Relaxed structures: AuIr on amorphous SiO2

The learned potential PET-MAD made the oxide and the electrode by melting and quenching. DFT then relaxed the atoms toward forces of 0.1 eV/Å.

A periodic stack of oxide and electrode (Au39Ir39O68Si34), relaxed in r2SCAN:
180
Lattice="10.5 0 0 0 10.5 0 0 0 25.3714" pbc="T T T"
Si 5.527 9.78 0.038
Si 5.409 4.564 0.341
O 7.792 2.343 0.516
Si 2.66 5.692 0.457
O 1.814 4.348 0.846
Si 2.856 0 0.938
O 4.177 5.413 0.89
Si 9.67 6.848 0.931
O 9.95 5.259 1.044
O 8.05 7.015 0.958
O 4.201 9.557 0.95
O 6.803 9.695 1.013
O 10.252 2.582 1.295
O 2.208 7.002 1.261
O 1.565 9.587 1.252
O 6.58 4.732 1.456
Si 0.393 4.068 1.567
Si 8.761 2.092 1.784
Si 7.214 6.106 2.005
Si 1.471 8.191 2.043
O 2.939 1.168 2.07
O 10.412 7.718 2.107
O 8.619 0.536 2.323
Si 7.128 10.341 2.453
O 6.16 1.113 2.671
O 6.027 6.975 2.671
O 8.287 3.084 2.965
O 8.359 5.842 3.105
O 0.487 4.125 3.186
O 4.459 2.977 3.398
O 2.257 8.525 3.443
Si 3.26 1.82 3.526
O 6.777 9.279 3.653
O 2.272 6.022 3.911
Si 5.569 1.877 3.963
Si 6.118 7.824 4.041
O 1.897 2.22 4.293
Si 2.948 7.448 4.448
O 4.298 0.901 4.475
Si 0.681 3.263 4.549
Si 8.267 3.084 4.582
O 4.554 7.752 4.602
Si 8.49 6.051 4.686
O 6.836 2.308 4.902
O 9.776 2.523 4.962
O 10.037 6.489 5.005
O 7.25 7.105 5.031
Si 1.11 6.007 5.128
O 8.175 4.56 5.253
O 1.047 4.45 5.624
O 1.984 7.273 5.826
Au 3.567 0.114 6.995
Au 8.931 0.275 7.529
Au 3.141 2.805 7.489
Au 6.789 6.253 7.526
Au 5.901 3.473 7.622
Au 4.039 5.428 7.682
Au 6.183 0.709 7.794
Au 4.612 8.18 8.017
Au 1.828 8.489 7.999
Au 1.108 0.768 8.097
Au 8.487 2.815 8.188
Ir 1.589 4.912 8.533
Ir 9.579 5.28 8.546
Au 7.267 8.815 8.535
Ir 10.058 9.153 9.328
Au 4.006 10.378 9.611
Ir 0.367 2.882 9.653
Ir 7.222 4.853 9.689
Ir 0.59 6.767 10.024
Ir 3.254 6.643 10.058
Au 6.004 2.429 10.233
Au 3.188 2.485 10.181
Ir 5.826 6.933 10.239
Ir 8.49 7.055 10.21
Ir 1.868 8.892 10.7
Ir 8.262 10.338 10.806
Ir 0.235 0.55 11.013
Ir 8.702 2.314 10.962
Ir 1.867 4.699 11.093
Ir 9.611 4.776 11.139
Ir 4.638 4.64 11.329
Au 5.678 0.272 11.743
Ir 4.232 8.434 11.678
Ir 7.056 8.454 11.94
Ir 10.002 8.591 11.853
Ir 7.197 4.346 12.103
Au 2.847 0.532 12.175
Ir 0.48 2.78 12.284
Ir 3.135 6.219 12.785
Ir 0.536 6.295 12.777
Ir 3.017 3.232 12.92
Ir 8.421 6.438 12.907
Ir 5.711 6.45 12.949
Au 7.216 1.899 13.253
Ir 1.795 8.503 13.261
Au 8.475 10.074 13.721
Au 0.613 0.41 13.827
Ir 5.306 3.91 13.821
Ir 9.411 4.181 13.811
Ir 4.831 8.946 14.039
Au 4.649 1.273 14.191
Ir 9.944 7.929 14.497
Ir 7.094 7.922 14.612
Ir 1.204 3.034 14.749
Ir 3.16 4.818 15.011
Ir 3.191 7.351 15.065
Au 9.243 1.78 15.221
Ir 0.661 5.553 15.159
Ir 7.294 3.67 15.36
Au 2.734 10.078 15.386
Ir 5.682 5.823 15.465
Ir 8.492 5.957 15.451
Au 6.511 10.371 15.755
Au 3.333 2.203 16.497
Au 0.825 0.915 16.995
Au 8.725 0.04 17.328
Au 6.043 2.245 17.25
Au 7.419 7.906 17.339
Au 10.151 8.215 17.324
Au 4.6 7.578 17.436
Au 1.195 3.685 17.497
Au 1.942 6.373 17.471
Au 4.244 4.63 17.586
Au 4.505 10.379 17.591
Au 8.949 2.903 17.677
Au 6.983 5.017 17.8
Au 9.679 5.573 17.909
Au 2.132 9.053 17.882
O 6.356 9.618 19.708
O 8.206 0.997 20.013
O 0.604 1.285 20.113
O 5.486 6.731 20.135
O 3.227 1.996 20.343
O 5.785 1.788 20.44
Si 5.864 8.265 20.541
Si 6.753 0.496 20.565
O 0.232 5.131 20.616
Si 9.596 1.348 20.764
O 4.623 4.223 20.816
Si 1.88 1.568 21.115
Si 4.541 2.61 21.076
O 9.431 2.86 21.394
Si 5.305 5.606 21.352
O 4.813 8.96 21.63
Si 0.164 3.872 21.722
O 7.016 8.079 21.731
O 9.691 0.164 21.84
O 1.976 6.765 21.809
O 1.439 2.904 21.945
O 6.748 5.132 21.946
Si 0.478 6.2 21.864
O 2.216 0.339 22.118
O 6.745 0.1 22.169
O 10.018 7.452 22.196
O 4.42 6.394 22.473
Si 6.143 9.144 22.634
O 4.373 2.339 22.689
O 0.208 4.967 22.949
Si 3.018 7.016 23.021
Si 9.621 10.459 23.414
O 6.764 2.389 23.474
Si 7.341 5.222 23.457
O 2.84 8.586 23.494
Si 2.111 10.052 23.529
Si 9.211 7.676 23.592
O 8.024 6.635 23.666
O 8.636 9.202 23.729
O 8.437 4.094 23.936
O 0.548 9.921 23.906
O 9.219 1.4 24.024
Si 5.273 2.131 24.017
O 5.81 8.773 24.163
Si 8.119 2.55 24.315
O 2.605 6.06 24.262
O 6.029 5.207 24.383
O 5.32 0.672 24.656
O 2.687 0.475 24.759
O 10.182 7.391 24.867
O 4.899 3.093 25.272

A periodic stack of oxide and electrode (Au39Ir39O68Si34), relaxed in r2SCAN:
180
Lattice="10.5 0 0 0 10.5 0 0 0 27.3259" pbc="T T T"
O 6.756 6.895 0.046
O 5.194 4.754 0.347
Si 3.444 7.887 0.441
Si 5.11 3.203 0.794
O 9.318 3.342 0.838
O 6.639 2.68 0.886
Si 0.188 4.229 0.936
Si 5.778 6.097 1.042
O 7.055 9.408 1.01
O 1.531 3.366 1.223
O 4.542 7.098 1.333
O 2.672 8.927 1.392
Si 8.083 2.631 1.631
O 8.466 1.072 1.799
O 2.416 1.033 1.898
O 4.136 3.105 2.095
Si 2.578 2.609 2.198
O 10.455 5.269 2.151
Si 7.846 10.136 2.212
O 6.662 5.667 2.333
Si 2.434 10.043 2.519
O 9.036 9.139 2.638
O 7.814 3.365 3.059
O 1.031 9.713 3.221
O 6.808 10.383 3.422
Si 7.33 4.834 3.558
O 3.593 10.032 3.647
O 2.205 2.964 3.727
Si 10.244 5.763 3.671
O 0.089 7.325 3.746
Si 10.244 8.878 3.672
O 8.685 5.548 4.108
O 4.741 6.988 4.241
O 0.839 5.045 4.629
O 10.457 1.423 4.693
O 6.147 4.707 4.677
Si 2.051 4.026 4.935
Si 6.608 10.361 5.021
Si 4.86 5.59 5.127
O 9.776 9.383 5.143
O 3.482 4.748 5.205
Si 3.748 10.353 5.226
O 5.202 0.6 5.398
O 6.442 8.794 5.484
Si 9.538 0.404 5.636
Si 5.084 7.894 5.593
O 7.922 0.603 5.676
O 2.47 0.668 5.758
Si 1.117 1.547 5.897
O 3.883 8.912 5.981
O 1.582 3.07 6.175
O 5.184 6.504 6.489
O 0.028 0.791 6.924
Au 8.886 3.881 7.939
Au 0.652 5.471 8.053
Au 7.321 1.512 8.369
Au 8.484 6.597 8.444
Au 8.093 9.3 8.445
Au 6.346 4.166 8.702
Au 2.884 6.969 8.81
Au 0.325 8.109 9.05
Au 5.767 7.148 9.24
Au 0.361 0.347 9.414
Au 2.937 1.778 9.546
Au 2.823 9.555 9.576
Au 0.437 3.095 9.654
Au 5.674 10.019 9.72
Au 2.825 4.465 9.752
Ir 5.71 2.228 10.624
Ir 8.306 2.849 10.569
Ir 8.228 0.264 10.732
Au 0.208 5.733 10.723
Ir 7.926 5.449 10.842
Ir 5.182 5.012 10.884
Ir 7.777 8.124 10.939
Au 3.819 7.438 11.355
Ir 10.24 9.121 11.539
Ir 3.96 0.42 11.664
Ir 10.366 1.53 11.832
Ir 3.708 3.035 12.05
Ir 5.692 9.11 12.457
Ir 2.134 9.25 12.451
Ir 6.661 3.869 12.599
Ir 9.407 4.061 12.569
Ir 6.473 6.597 12.621
Ir 9.226 6.849 12.771
Ir 8.104 1.715 12.918
Au 1.569 6.636 12.899
Ir 8.175 9.639 13.05
Ir 2.033 1.316 13.15
Ir 5.592 1.581 13.304
Ir 1.57 3.889 13.342
Au 4.015 5.44 13.364
Ir 0.144 10.151 13.849
Ir 3.908 10.194 14.168
Ir 10.233 2.223 14.35
Ir 7.894 5.177 14.461
Ir 5.105 7.691 14.591
Ir 3.543 2.888 14.707
Ir 10.398 5.306 14.714
Ir 7.701 7.7 14.809
Ir 6.381 10.061 14.834
Ir 10.319 7.836 14.989
Ir 5.942 3.631 15.105
Au 2.484 7.986 15.131
Ir 7.752 1.698 15.483
Ir 8.833 9.839 15.659
Ir 1.343 3.464 15.977
Au 3.449 5.491 16.047
Au 2.282 0.686 16.066
Ir 9.074 3.759 16.22
Ir 6.239 6.052 16.163
Au 5.115 1.46 16.553
Ir 10.069 1.292 16.752
Au 4.586 9.163 16.774
Ir 8.766 7.55 17.141
Au 0.879 6.434 17.173
Au 0.621 9.268 17.443
Au 5.306 4.223 17.833
Au 7.926 5.253 18.318
Au 1.583 1.931 18.416
Au 8.147 2.223 18.401
Au 3.266 7.32 18.37
Au 6.339 7.707 18.363
Au 8.434 9.975 18.376
Au 10.439 4.159 18.47
Au 2.67 4.533 18.543
Au 3.013 10.081 18.774
Au 5.859 10.487 18.911
Au 4.149 2.151 19.247
Au 6.465 3.369 20.09
O 10.454 7.184 20.278
O 0.756 1.78 20.976
O 0.341 4.559 21.195
O 1.528 9.538 21.255
Si 0.457 8.289 21.411
Si 10.284 6.052 21.496
Si 0.187 3.065 21.832
Si 1.433 0.57 21.879
O 9.587 8.989 21.933
O 9.137 2.777 22.083
O 8.776 5.904 22.091
O 2.778 1.292 22.467
O 0.726 7.028 22.478
O 6.58 2.607 22.636
O 3.657 6.591 22.637
O 6.452 7.075 22.822
O 8.212 0.391 22.904
Si 8.069 1.972 22.962
O 0.393 0.4 23.126
O 3.458 3.965 23.115
O 1.025 3.095 23.226
Si 9.537 10.015 23.169
Si 7.748 6.215 23.307
Si 2.567 2.629 23.416
Si 4.967 7.16 23.473
Si 3.392 5.438 23.814
O 7.11 4.889 23.959
O 4.718 8.66 24.007
Si 6.685 3.372 24.121
O 8.028 2.507 24.523
O 8.555 6.928 24.498
O 4.718 5.997 24.642
O 9.536 9.336 24.605
O 2.133 5.459 24.828
O 2.925 2.167 24.918
O 5.405 3.072 25.01
O 4.898 0.445 25.258
Si 9.5 7.914 25.348
Si 5.06 9.355 25.425
O 0.468 7.317 25.544
Si 4.387 1.932 25.557
O 6.592 9.011 25.804
Si 1.391 6.13 26.112
O 4.106 8.767 26.582
O 8.882 8.209 26.811
O 0.47 5.033 26.881
O 4.304 2.225 27.123
O 2.451 6.777 27.143
Si 7.311 8.385 27.111

A periodic stack of oxide and electrode (Au39Ir39O68Si34), relaxed in r2SCAN:
180
Lattice="10.5 0 0 0 10.5 0 0 0 28.1064" pbc="T T T"
O 3.789 1.599 0.072
O 6.755 8.499 0.68
Si 8.115 7.624 0.847
Si 5.274 9.028 1.013
O 1.704 0.386 1.088
O 9.092 8.677 1.542
Si 4.383 1.462 1.569
O 5.161 0.043 1.663
O 8.306 6.255 1.724
O 4.773 7.855 1.98
O 5.018 2.913 2.068
O 9.979 0.424 2.195
O 2.703 4.486 2.346
O 0.48 6.093 2.254
Si 1.046 0.758 2.545
O 3.11 1.739 2.646
Si 9.034 9.759 2.712
Si 9.449 5.734 2.773
Si 3.642 3.3 2.938
O 9.39 4.13 2.999
Si 1.851 5.707 3.05
O 0.674 2.213 3.235
O 7.574 10.346 3.185
O 2.87 6.926 3.335
Si 4.39 7.459 3.467
O 1.632 10.183 3.631
Si 9.847 2.879 3.93
O 9.657 9.075 4.029
O 8.481 2.047 4.207
O 5.374 6.38 4.216
O 9.119 6.414 4.201
O 4.569 8.819 4.338
Si 7.494 0.797 4.529
O 3.852 3.606 4.487
O 1.331 5.278 4.496
O 5.945 1.229 4.878
Si 1.924 10.182 5.23
O 3.054 0.874 5.363
O 10.423 3.285 5.405
Si 9.53 9.471 5.587
O 8.226 10.452 5.74
Si 0.801 4.575 5.832
Si 5.743 6.243 5.82
Si 8.955 6.522 5.8
Si 4.611 1.101 5.87
Si 4.301 8.832 5.947
O 2.662 8.897 5.963
O 0.446 10.222 5.96
Si 3.799 3.843 6.098
O 7.358 6.149 6.082
O 9.249 8.044 6.319
O 4.894 4.996 6.412
O 10.157 5.593 6.47
O 2.244 4.176 6.556
O 5.07 7.55 6.554
O 4.917 10.18 6.616
O 4.436 2.471 6.721
Au 9.573 1.722 9.119
Au 1.849 1.535 9.211
Au 0.028 6.922 9.245
Au 2.731 9.27 9.157
Au 7.989 9.727 9.159
Au 0.292 4.197 9.339
Au 8.116 4.214 9.342
Au 2.649 6.498 9.278
Au 7.841 6.892 9.274
Au 5.325 9.799 9.335
Au 6.931 1.747 9.426
Au 0.127 9.743 9.437
Au 5.487 4.264 9.717
Au 5.223 6.976 9.798
Au 2.808 3.937 10.213
Au 4.433 1.678 10.348
Ir 9.193 8.186 11.253
Ir 2.496 0.156 11.544
Ir 1.49 8.067 11.459
Au 6.568 8.85 11.512
Au 0.209 2.443 11.589
Au 0.2 5.391 11.925
Ir 3.02 6.008 12.05
Au 8.207 3.909 12.131
Ir 3.954 8.49 12.126
Ir 10.495 10.128 12.349
Au 6.635 1.527 12.436
Ir 4.921 3.855 12.443
Ir 5.544 6.467 12.549
Ir 8.127 6.572 12.868
Ir 4.027 1.504 13.131
Ir 2.308 3.692 13.085
Ir 10.492 7.736 13.53
Ir 8.261 9.181 13.528
Ir 1.493 1.324 13.706
Au 9.04 1.632 13.672
Ir 2.076 9.289 13.715
Ir 5.62 9.815 13.88
Ir 6.668 4.744 14.238
Ir 4.066 5.297 14.402
Ir 1.454 5.71 14.416
Ir 9.254 4.989 14.554
Ir 6.569 7.493 14.737
Ir 3.978 7.943 14.726
Ir 0.664 3.36 15.117
Ir 10.402 10.072 15.091
Ir 5.641 1.695 15.175
Ir 3.535 0.109 15.436
Ir 3.264 2.735 15.385
Ir 9.074 7.588 15.689
Au 7.708 0.015 15.834
Ir 7.779 2.96 15.847
Ir 1.26 7.968 15.832
Ir 5.314 4.007 16.324
Ir 9.852 1.661 16.463
Ir 2.781 5.057 16.604
Ir 0.098 5.638 16.617
Ir 7.624 5.552 16.561
Ir 5.089 6.583 16.59
Ir 3.453 8.586 17.093
Ir 1.549 10.469 17.068
Au 5.388 0.151 17.42
Ir 1.608 2.56 17.364
Au 6.996 8.359 17.532
Au 9.584 9.293 17.904
Au 9.4 3.677 18.317
Au 6.68 3.38 18.614
Au 1.226 7.645 18.553
Au 7.832 0.871 18.671
Au 3.865 3.596 18.836
Au 9.188 6.504 18.802
Au 1.313 4.856 19.005
Au 6.45 6.095 19.031
Au 3.709 6.429 19.005
Au 0.003 1.128 19.175
Au 2.739 1.026 19.327
Au 4.192 9.178 19.564
Au 5.354 1.324 19.855
O 8.006 8.828 20.735
O 0.461 8.173 21.377
O 6.018 7.268 21.624
Si 9.465 8.796 21.577
O 9.764 10.386 21.712
O 1.636 5.904 21.99
O 3.26 7.888 21.975
Si 7.175 8.337 22.081
Si 1.66 7.505 22.248
O 4.199 5.404 22.258
Si 4.594 6.981 22.394
O 10.397 2.234 22.622
O 2.192 3.547 22.843
O 8.654 8.01 22.81
Si 2.728 5.059 22.865
Si 9.92 0.753 23.041
O 6.393 9.283 23.169
Si 0.762 3.237 23.553
O 1.365 7.767 23.825
O 10.424 4.589 23.913
O 4.909 7.323 23.947
O 8.619 0.663 24.062
O 0.38 10.486 24.15
O 2.755 5.645 24.391
Si 5.724 8.609 24.51
O 1.071 2.515 24.955
Si 1.944 6.887 25.076
O 8.816 6.247 25.19
Si 9.616 10.492 25.221
O 4.666 9.561 25.281
Si 10.062 5.222 25.381
O 6.876 8.064 25.502
O 9.278 9.009 25.729
O 0.766 6.175 25.926
Si 8.384 7.65 25.915
O 2.785 7.852 26.049
Si 0.222 2.486 26.333
O 9.806 1.123 26.378
O 9.905 3.912 26.38
Si 3.552 9.228 26.432
O 2.477 10.432 26.664
O 1.335 2.296 27.48
O 8.526 7.241 27.46
Si 2.294 1.042 27.847
O 4.357 9.008 27.805
